Relaxed structures from a DFT study of Ru(Me-amd)2(CO) adsorbed on Ru(10-15)

They can include metastable forms and reference structures, such as a clean host or a free molecule. Learned potentials proposed many of the starting structures, and made any amorphous part.

A slab (C9H18N4ORu101), relaxed in rev-vdW-DF2 with the first 50 atoms held:
133
Lattice="14.2115 0 0 -6.4626 11.9131 0 0 0 25" pbc="T T F"
Ru 7.378 0.919 6
Ru 6.086 3.301 6
Ru 4.793 5.684 6
Ru 3.501 8.067 6
Ru 2.208 10.449 6
Ru 0.273 0.148 6.134
Ru -1.02 2.53 6.134
Ru -2.312 4.913 6.134
Ru -3.605 7.296 6.134
Ru -4.897 9.678 6.134
Ru 4.793 1.058 6.803
Ru 3.501 3.441 6.803
Ru 2.208 5.824 6.803
Ru 0.916 8.206 6.803
Ru -0.377 10.589 6.803
Ru 11.899 0.287 6.937
Ru 10.607 2.67 6.937
Ru 9.314 5.053 6.937
Ru 8.022 7.435 6.937
Ru 6.729 9.818 6.937
Ru 2.208 1.198 7.607
Ru 0.916 3.581 7.607
Ru -0.377 5.963 7.607
Ru -1.669 8.346 7.607
Ru -2.962 10.729 7.607
Ru 9.314 0.427 7.741
Ru 8.022 2.81 7.741
Ru 6.729 5.192 7.741
Ru 5.437 7.575 7.741
Ru 4.144 9.957 7.741
Ru -0.377 1.338 8.411
Ru -1.669 3.72 8.411
Ru -2.962 6.103 8.411
Ru -4.254 8.485 8.411
Ru -5.547 10.868 8.411
Ru 6.729 0.567 8.544
Ru 5.437 2.949 8.544
Ru 4.144 5.332 8.544
Ru 2.852 7.714 8.544
Ru 1.559 10.097 8.544
Ru 11.25 1.477 9.214
Ru 9.957 3.86 9.214
Ru 8.665 6.242 9.214
Ru 7.372 8.625 9.214
Ru 6.08 11.008 9.214
Ru 4.144 0.706 9.348
Ru 2.852 3.089 9.348
Ru 1.559 5.471 9.348
Ru 0.267 7.854 9.348
Ru -1.026 10.237 9.348
Ru 8.671 1.626 10.014
Ru 7.378 4 9.992
Ru 6.077 6.381 10.01
Ru 4.791 8.773 10.008
Ru 3.502 11.15 10.01
Ru 1.564 0.848 10.126
Ru 0.281 3.227 10.115
Ru -1.023 5.62 10.12
Ru -2.312 7.995 10.123
Ru -3.604 10.384 10.121
Ru 6.072 1.755 10.8
Ru 4.795 4.134 10.804
Ru 3.486 6.528 10.801
Ru 2.205 8.91 10.796
Ru 0.909 11.28 10.8
Ru 13.171 0.976 10.941
Ru 11.894 3.37 10.93
Ru 10.601 5.756 10.923
Ru 9.312 8.131 10.948
Ru 8.008 10.491 10.957
Ru 10.584 1.12 11.73
Ru 3.47 1.891 11.654
Ru 2.196 4.263 11.665
Ru 7.996 5.934 11.715
Ru 0.888 6.645 11.651
Ru 6.715 8.26 11.709
Ru -0.41 9.026 11.654
Ru 5.416 10.653 11.732
Ru -1.702 11.419 11.665
Ru 9.318 3.482 11.764
Ru 0.853 2.014 12.348
Ru -0.349 4.421 12.311
Ru -1.727 6.777 12.348
Ru -2.986 9.196 12.341
Ru -4.318 11.539 12.355
Ru 7.965 1.211 12.476
Ru 5.361 6.035 12.466
Ru 4.095 8.391 12.472
Ru 2.799 10.779 12.477
Ru 6.728 3.631 12.555
Ru 12.535 2.253 13.124
Ru 11.325 4.532 13.117
Ru 9.966 6.948 13.14
Ru 7.398 11.744 13.106
Ru 5.474 1.397 13.235
Ru 2.881 6.216 13.24
Ru 1.606 8.58 13.231
Ru 8.725 9.301 13.15
Ru 0.311 10.952 13.239
Ru 4.174 3.824 13.272
Ru 8.709 4.75 13.941
C 6.786 4.484 14.42
N 11.749 3.389 14.834
N 7.866 8.519 14.901
H 6.589 10.193 14.87
N 9.304 6.669 15.091
H -0.603 4.298 15.23
H 5.764 8.668 15.223
O 5.909 4.606 15.251
N 9.456 3.267 15.383
C 6.692 9.238 15.413
H 7.917 1.815 15.47
C 10.662 2.771 15.481
C 8.23 7.429 15.542
H -3.036 5.942 15.68
C -1.375 3.746 15.779
H 10.284 0.707 15.955
H 11.992 1.179 16.052
C 8.397 2.568 16.124
C 10.313 6.427 16.146
H -0.907 2.854 16.227
C 10.968 1.513 16.262
H 7.628 3.288 16.419
H 6.786 9.454 16.489
H -1.765 4.384 16.592
H 6.43 6.9 16.579
H -3.569 7.385 16.583
C 7.508 6.974 16.781
H 9.93 5.772 16.946
H 8.77 2.066 17.026
H 7.854 5.983 17.091
H 10.859 1.656 17.35
H 7.648 7.68 17.616

A slab (C9H18N4ORu101), relaxed in rev-vdW-DF2 with the first 50 atoms held:
133
Lattice="14.2115 0 0 -6.4626 11.9131 0 0 0 25" pbc="T T F"
Ru 7.378 0.919 6
Ru 6.086 3.301 6
Ru 4.793 5.684 6
Ru 3.501 8.067 6
Ru 2.208 10.449 6
Ru 0.273 0.148 6.134
Ru -1.02 2.53 6.134
Ru -2.312 4.913 6.134
Ru -3.605 7.296 6.134
Ru -4.897 9.678 6.134
Ru 4.793 1.058 6.803
Ru 3.501 3.441 6.803
Ru 2.208 5.824 6.803
Ru 0.916 8.206 6.803
Ru -0.377 10.589 6.803
Ru 11.899 0.287 6.937
Ru 10.607 2.67 6.937
Ru 9.314 5.053 6.937
Ru 8.022 7.435 6.937
Ru 6.729 9.818 6.937
Ru 2.208 1.198 7.607
Ru 0.916 3.581 7.607
Ru -0.377 5.963 7.607
Ru -1.669 8.346 7.607
Ru -2.962 10.729 7.607
Ru 9.314 0.427 7.741
Ru 8.022 2.81 7.741
Ru 6.729 5.192 7.741
Ru 5.437 7.575 7.741
Ru 4.144 9.957 7.741
Ru -0.377 1.338 8.411
Ru -1.669 3.72 8.411
Ru -2.962 6.103 8.411
Ru -4.254 8.485 8.411
Ru -5.547 10.868 8.411
Ru 6.729 0.567 8.544
Ru 5.437 2.949 8.544
Ru 4.144 5.332 8.544
Ru 2.852 7.714 8.544
Ru 1.559 10.097 8.544
Ru 11.25 1.477 9.214
Ru 9.957 3.86 9.214
Ru 8.665 6.242 9.214
Ru 7.372 8.625 9.214
Ru 6.08 11.008 9.214
Ru 4.144 0.706 9.348
Ru 2.852 3.089 9.348
Ru 1.559 5.471 9.348
Ru 0.267 7.854 9.348
Ru -1.026 10.237 9.348
Ru 8.675 1.618 10.012
Ru 7.369 4.001 10.01
Ru 6.078 6.383 10.022
Ru 4.79 8.77 10.01
Ru 3.504 11.153 10.011
Ru 1.565 0.849 10.12
Ru 0.281 3.223 10.11
Ru -1.023 5.62 10.118
Ru -2.312 7.996 10.122
Ru -3.604 10.383 10.119
Ru 6.068 1.753 10.787
Ru 4.794 4.138 10.805
Ru 3.483 6.533 10.805
Ru 2.205 8.913 10.798
Ru 0.906 11.284 10.804
Ru 13.171 0.976 10.94
Ru 11.899 3.371 10.928
Ru 10.601 5.752 10.927
Ru 8.01 10.498 10.947
Ru 9.308 8.117 10.956
Ru 3.469 1.892 11.643
Ru 2.187 4.268 11.642
Ru 10.586 1.115 11.733
Ru 9.33 3.467 11.729
Ru 8.019 5.933 11.726
Ru 0.883 6.65 11.651
Ru 6.719 8.273 11.702
Ru -0.408 9.032 11.653
Ru 5.416 10.648 11.735
Ru -1.7 11.417 11.659
Ru 0.855 2.014 12.343
Ru -0.331 4.421 12.304
Ru -1.719 6.785 12.342
Ru -2.988 9.198 12.338
Ru -4.308 11.552 12.345
Ru 7.959 1.228 12.478
Ru 5.353 6.038 12.519
Ru 4.078 8.408 12.473
Ru 2.803 10.782 12.478
Ru 6.697 3.632 12.598
Ru 12.537 2.249 13.123
Ru 11.351 4.553 13.117
Ru 8.744 9.342 13.131
Ru 7.397 11.75 13.101
Ru 5.473 1.421 13.232
Ru 4.143 3.78 13.244
Ru 2.855 6.204 13.244
Ru 9.972 6.947 13.181
Ru 1.597 8.582 13.234
Ru 0.312 10.958 13.242
Ru 8.847 4.523 13.911
C 6.998 5.151 14.011
O 6.27 5.946 14.62
H 6.519 10.185 14.805
N 11.841 3.415 14.854
N 8.098 8.809 14.985
H -0.541 4.405 15.161
N 9.752 7.202 15.221
N 9.555 3.166 15.344
C 10.8 2.768 15.519
C 6.881 9.42 15.516
H 8.367 1.421 15.606
H -2.577 6.381 15.568
H 6.068 8.678 15.614
C -1.245 3.795 15.742
C 8.737 7.903 15.742
H 7.56 2.962 15.956
C 8.505 2.421 16.056
H -0.696 2.921 16.126
C -3.495 6.582 16.134
H 10.497 0.753 16.191
H 12.18 1.312 16.302
C 11.135 1.616 16.431
H 10.357 5.621 16.544
H 7.055 9.91 16.489
H -1.613 4.39 16.596
H -3.243 7.259 16.967
H 8.744 2.306 17.126
H 7.204 7.457 17.162
C 8.282 7.671 17.159
H 10.966 1.871 17.491
H 8.796 6.82 17.616
H 8.446 8.559 17.79

A slab (C9H18N4ORu101), relaxed in rev-vdW-DF2 with the first 50 atoms held:
133
Lattice="14.2115 0 0 -6.4626 11.9131 0 0 0 25" pbc="T T F"
Ru 7.378 0.919 6
Ru 6.086 3.301 6
Ru 4.793 5.684 6
Ru 3.501 8.067 6
Ru 2.208 10.449 6
Ru 0.273 0.148 6.134
Ru -1.02 2.53 6.134
Ru -2.312 4.913 6.134
Ru -3.605 7.296 6.134
Ru -4.897 9.678 6.134
Ru 4.793 1.058 6.803
Ru 3.501 3.441 6.803
Ru 2.208 5.824 6.803
Ru 0.916 8.206 6.803
Ru -0.377 10.589 6.803
Ru 11.899 0.287 6.937
Ru 10.607 2.67 6.937
Ru 9.314 5.053 6.937
Ru 8.022 7.435 6.937
Ru 6.729 9.818 6.937
Ru 2.208 1.198 7.607
Ru 0.916 3.581 7.607
Ru -0.377 5.963 7.607
Ru -1.669 8.346 7.607
Ru -2.962 10.729 7.607
Ru 9.314 0.427 7.741
Ru 8.022 2.81 7.741
Ru 6.729 5.192 7.741
Ru 5.437 7.575 7.741
Ru 4.144 9.957 7.741
Ru -0.377 1.338 8.411
Ru -1.669 3.72 8.411
Ru -2.962 6.103 8.411
Ru -4.254 8.485 8.411
Ru -5.547 10.868 8.411
Ru 6.729 0.567 8.544
Ru 5.437 2.949 8.544
Ru 4.144 5.332 8.544
Ru 2.852 7.714 8.544
Ru 1.559 10.097 8.544
Ru 11.25 1.477 9.214
Ru 9.957 3.86 9.214
Ru 8.665 6.242 9.214
Ru 7.372 8.625 9.214
Ru 6.08 11.008 9.214
Ru 4.144 0.706 9.348
Ru 2.852 3.089 9.348
Ru 1.559 5.471 9.348
Ru 0.267 7.854 9.348
Ru -1.026 10.237 9.348
Ru 8.669 1.619 10.009
Ru 7.382 4.002 10.009
Ru 6.089 6.389 10.017
Ru 4.785 8.758 10.008
Ru 3.503 11.153 10.022
Ru 1.565 0.857 10.116
Ru 0.27 3.243 10.112
Ru -1.016 5.616 10.119
Ru -2.313 7.997 10.117
Ru -3.61 10.382 10.127
Ru 6.084 1.754 10.788
Ru 4.785 4.133 10.791
Ru 3.496 6.53 10.793
Ru 2.209 8.904 10.816
Ru 0.921 11.293 10.791
Ru 13.19 0.99 10.944
Ru 11.89 3.349 10.947
Ru 10.589 5.748 10.934
Ru 9.292 8.129 10.944
Ru 8.013 10.513 10.92
Ru 3.467 1.881 11.647
Ru -0.415 9.027 11.628
Ru 10.59 1.113 11.717
Ru 9.293 3.496 11.742
Ru 2.176 4.272 11.652
Ru 8.003 5.871 11.734
Ru 0.888 6.668 11.658
Ru 6.721 8.235 11.748
Ru 5.426 10.67 11.684
Ru -1.717 11.416 11.65
Ru 0.898 2.067 12.328
Ru -1.716 6.788 12.336
Ru -3 9.165 12.345
Ru -4.307 11.581 12.343
Ru -0.434 4.396 12.351
Ru 7.972 1.264 12.461
Ru 6.679 3.618 12.471
Ru 5.397 5.957 12.46
Ru 2.818 10.791 12.541
Ru 4.149 8.369 12.597
Ru 12.612 2.174 13.144
Ru 11.271 4.598 13.088
Ru 10.005 6.956 13.096
Ru 8.701 9.326 13.113
Ru 7.375 11.755 13.133
Ru 5.471 1.434 13.219
Ru 4.185 3.792 13.228
Ru 2.867 6.128 13.235
Ru 0.209 10.979 13.213
Ru 1.63 8.588 13.322
Ru 5.998 9.708 13.989
C 7.535 8.546 14.546
N 2.526 10.219 14.571
N 4.259 8.549 14.71
N 11.858 1.505 14.973
H 5.58 6.925 15.01
H 9.806 2.037 15.129
C 2.94 8.978 15.065
N 6.737 11.496 15.111
H 10.949 3.387 15.194
H 8.527 0.237 15.253
H 3.862 6.502 15.264
H 0.65 11.051 15.335
C 4.634 7.308 15.403
C 10.788 2.343 15.526
O 7.644 7.85 15.518
C 1.769 11.115 15.46
C 12.183 0.399 15.605
H -5.602 10.702 15.663
C 7.774 11.228 16.14
C 2.345 8.505 16.377
H 1.284 8.781 16.44
H 0.398 0.27 16.549
H 2.397 7.416 16.471
H 4.75 7.47 16.489
H 1.942 10.89 16.523
H 10.777 2.345 16.625
H 10.44 0.143 16.85
C 5.062 11.899 16.898
H 7.395 10.598 16.961
H 5.251 10.836 17.092
H 2.871 8.943 17.248
H 11.907 0.57 17.752
